Relaxed structures: Fm-3m TbAs(100) on Fm-3m Na2O(110)

6 cells of TbAs(100) on 5 of Na2O(110), with [01-3] along [1-11]; the film is strained by +4.8% and −1.2% in the plane and −0.3% along its normal. The learned potential PET-MAD placed the film on the substrate, for up to three pairs of terminations. DFT then relaxed up to 6 Å on each side of the interface, with the rest of the substrate held and the rest of the film rigid, and the same atoms of each slab alone.

The interface (24 As, 100 Na, 50 O and 24 Tb atoms), relaxed in r2SCAN+rVV10:
198
Lattice="-7.723 5.461 0 -3.8615 -10.922 0 0 0 43.2" pbc="T T F"
Na -3.859 -9.458 7.165
Na -7.721 -6.932 7.168
Na -3.86 -6.932 7.168
Na -7.72 -3.997 7.165
Na -3.859 -3.997 7.165
Na -7.721 -1.471 7.168
Na -3.86 -1.471 7.168
Na -7.72 1.464 7.165
Na -3.859 1.464 7.165
Na -7.721 3.99 7.168
O -5.791 -8.193 7.32
O -9.652 -2.732 7.32
O -5.79 -2.732 7.32
O -1.929 -2.732 7.32
O -5.791 2.729 7.32
Na -9.654 -6.824 9.139
Na -5.792 -6.824 9.139
O -7.723 -5.462 9.056
O -3.861 -5.462 9.056
Na -9.653 -4.101 9.141
Na -5.791 -4.101 9.141
Na -1.93 -4.101 9.141
Na -9.654 -1.362 9.139
Na -5.792 -1.363 9.139
Na -1.931 -1.363 9.139
O -7.723 -0.001 9.056
O -3.861 -0.001 9.056
O 0 -0.001 9.056
Na -5.791 1.36 9.141
Na -1.93 1.36 9.141
Na -3.861 -9.555 11.05
O -5.791 -8.192 11.068
Na -7.723 -6.829 11.051
Na -3.862 -6.829 11.051
Na -7.723 -4.093 11.05
Na -3.861 -4.093 11.05
O -9.652 -2.731 11.068
O -5.791 -2.731 11.068
O -1.929 -2.731 11.068
Na -7.723 -1.368 11.051
Na -3.862 -1.368 11.051
Na -7.723 1.367 11.05
Na -3.861 1.367 11.05
O -5.791 2.73 11.068
Na -7.723 4.093 11.051
Na -5.792 -6.826 12.97
O -7.723 -5.461 12.97
O -3.862 -5.461 12.97
Na -9.654 -4.096 12.97
Na -5.792 -4.096 12.97
Na -1.931 -4.096 12.97
Na -9.654 -1.365 12.97
Na -5.792 -1.365 12.97
Na -1.931 -1.365 12.97
O -7.723 0 12.97
O -3.862 0 12.97
O 0 0 12.97
Na -5.792 1.365 12.97
Na -1.931 1.365 12.97
Na -5.792 4.096 12.97
Na -3.862 -9.557 14.901
O -5.792 -8.191 14.901
Na -7.723 -6.826 14.901
Na -3.862 -6.826 14.901
Na -7.723 -4.096 14.901
Na -3.862 -4.096 14.901
O -9.654 -2.73 14.901
O -5.792 -2.73 14.901
O -1.931 -2.731 14.901
Na -7.723 -1.365 14.901
Na -3.862 -1.365 14.901
Na -7.723 1.365 14.901
Na -3.862 1.365 14.901
O -5.792 2.731 14.901
Na -7.723 4.096 14.901
Na -5.792 -6.826 16.832
O -7.723 -5.461 16.832
O -3.862 -5.461 16.832
Na -9.654 -4.096 16.832
Na -5.792 -4.096 16.832
Na -1.931 -4.096 16.832
Na -9.654 -1.365 16.832
Na -5.792 -1.365 16.832
Na -1.931 -1.365 16.832
O -7.723 0 16.832
O -3.862 0 16.832
O 0 0 16.832
Na -5.792 1.365 16.832
Na -1.931 1.365 16.832
Na -5.792 4.096 16.832
Na -3.862 -9.557 18.763
O -5.792 -8.191 18.763
Na -7.723 -6.826 18.763
Na -3.862 -6.826 18.763
Na -7.723 -4.096 18.763
Na -3.862 -4.096 18.763
O -9.654 -2.73 18.763
O -5.792 -2.73 18.763
O -1.931 -2.731 18.763
Na -7.723 -1.365 18.763
Na -3.862 -1.365 18.763
Na -7.723 1.365 18.763
Na -3.862 1.365 18.763
O -5.792 2.731 18.763
Na -7.723 4.096 18.763
Na -5.84 -6.814 20.636
Na -9.625 -1.296 20.592
O -7.716 0.006 20.559
Na -5.79 1.33 20.631
Na -1.909 1.345 20.646
O -3.818 -5.467 20.701
Na -1.949 -4.032 20.717
Na -5.771 -1.413 20.702
O -3.904 -0.003 20.721
Na -9.624 -6.817 20.816
O -7.733 -5.446 20.756
Na -9.714 -4.108 20.779
Na -5.762 -4.143 20.785
Na -1.955 -1.322 20.814
O -7.723 5.447 20.768
Na -3.823 -6.994 22.356
Na -7.781 -1.441 22.392
Na -7.645 1.486 22.409
O -5.776 -8.198 22.472
Na -3.879 1.42 22.5
Na -7.832 -4.109 22.737
O -5.895 -2.942 22.691
O -1.885 -2.567 22.699
Na -4.116 -9.63 22.769
Na -7.452 -6.784 22.766
O -9.761 -2.844 22.813
O -5.666 2.84 22.808
Na -3.626 -4.071 22.862
Na -4.13 -1.49 22.869
Na -7.668 4.118 22.9
O -7.714 0.02 23.927
Na -6.35 -8.794 24.732
Na -5.614 -4.304 24.688
Na -1.366 -3.836 24.684
Na -6.464 -1.665 24.693
Na -9.437 -1.062 24.682
Na -2.241 -1.099 24.687
Na -5.9 0.968 24.701
Na -4.677 -6.82 24.82
O -4.641 -10.294 24.927
Na -9.013 -7.084 24.914
Na -10.289 -3.932 24.92
O -6.845 -6.338 24.987
O -3.38 -4.976 24.964
O -4.443 -0.741 24.992
Tb -4.73 -10.252 27.111
Tb -3.09 -4.733 27.133
Tb -4.642 -0.954 27.11
Tb -6.863 -6.368 27.177
As -3.972 1.835 27.228
As -3.754 -7.536 27.293
As -9.656 -5.568 27.301
As -5.88 -3.628 27.341
As -1.851 -2.066 27.297
As -7.744 -0.119 27.273
Tb -6.809 2.569 27.643
Tb -8.639 -2.801 27.66
As -4.84 -10.148 30.221
Tb -3.935 -7.398 30.224
As -6.759 -6.47 30.235
As -2.927 -4.687 30.229
Tb -5.728 -3.754 30.245
Tb -2.007 -1.935 30.228
As -4.809 -1.003 30.235
Tb -3.801 1.701 30.202
Tb -9.666 -5.577 30.277
As -8.697 -2.845 30.342
Tb -7.728 -0.117 30.264
As -6.763 2.611 30.33
As -3.87 -7.397 33.131
As -9.663 -5.577 33.131
As -5.801 -3.756 33.131
As -1.94 -1.936 33.131
As -7.732 -0.116 33.131
As -3.87 1.705 33.131
Tb -4.832 -10.129 33.161
Tb -6.763 -6.488 33.161
Tb -2.901 -4.668 33.161
Tb -8.693 -2.847 33.161
Tb -4.832 -1.027 33.161
Tb -6.763 2.614 33.161
Tb -3.871 -7.395 35.935
Tb -9.663 -5.575 35.935
Tb -5.802 -3.754 35.935
Tb -1.94 -1.934 35.935
Tb -7.732 -0.114 35.935
Tb -3.871 1.707 35.935
As -4.833 -10.127 36.078
As -6.764 -6.486 36.078
As -2.902 -4.666 36.078
As -8.695 -2.845 36.078
As -4.833 -1.025 36.078
As -6.764 2.616 36.078

The strained slab of Fm-3m TbAs(100) alone (24 As and 24 Tb atoms), relaxed in r2SCAN+rVV10:
48
Lattice="-7.723 5.461 0 -3.8615 -10.922 0 0 0 22.4" pbc="T T F"
As -3.875 -7.396 6.825
As -9.667 -5.575 6.825
As -5.805 -3.755 6.825
As -1.944 -1.935 6.825
As -7.736 -0.114 6.825
As -3.875 1.706 6.825
Tb -4.842 -10.125 6.972
Tb -6.773 -6.485 6.972
Tb -2.912 -4.664 6.972
Tb -8.704 -2.844 6.972
Tb -4.842 -1.024 6.972
Tb -6.773 2.617 6.972
Tb -3.875 -7.398 9.739
Tb -9.668 -5.577 9.739
Tb -5.806 -3.757 9.739
Tb -1.945 -1.937 9.739
Tb -7.737 -0.116 9.739
Tb -3.875 1.704 9.739
As -4.841 -10.128 9.78
As -6.772 -6.487 9.78
As -2.91 -4.667 9.78
As -8.702 -2.846 9.78
As -4.841 -1.026 9.78
As -6.772 2.615 9.78
As -3.878 -7.399 12.628
As -9.67 -5.579 12.628
As -5.808 -3.758 12.628
As -1.947 -1.938 12.628
As -7.739 -0.118 12.628
As -3.878 1.703 12.628
Tb -4.839 -10.131 12.659
Tb -6.77 -6.49 12.659
Tb -2.908 -4.67 12.659
Tb -8.7 -2.849 12.659
Tb -4.839 -1.029 12.659
Tb -6.77 2.612 12.659
Tb -3.878 -7.397 15.433
Tb -9.67 -5.577 15.433
Tb -5.809 -3.756 15.433
Tb -1.947 -1.936 15.433
Tb -7.74 -0.116 15.433
Tb -3.878 1.705 15.433
As -4.84 -10.129 15.575
As -6.771 -6.488 15.575
As -2.909 -4.668 15.575
As -8.702 -2.847 15.575
As -4.84 -1.027 15.575
As -6.771 2.614 15.575
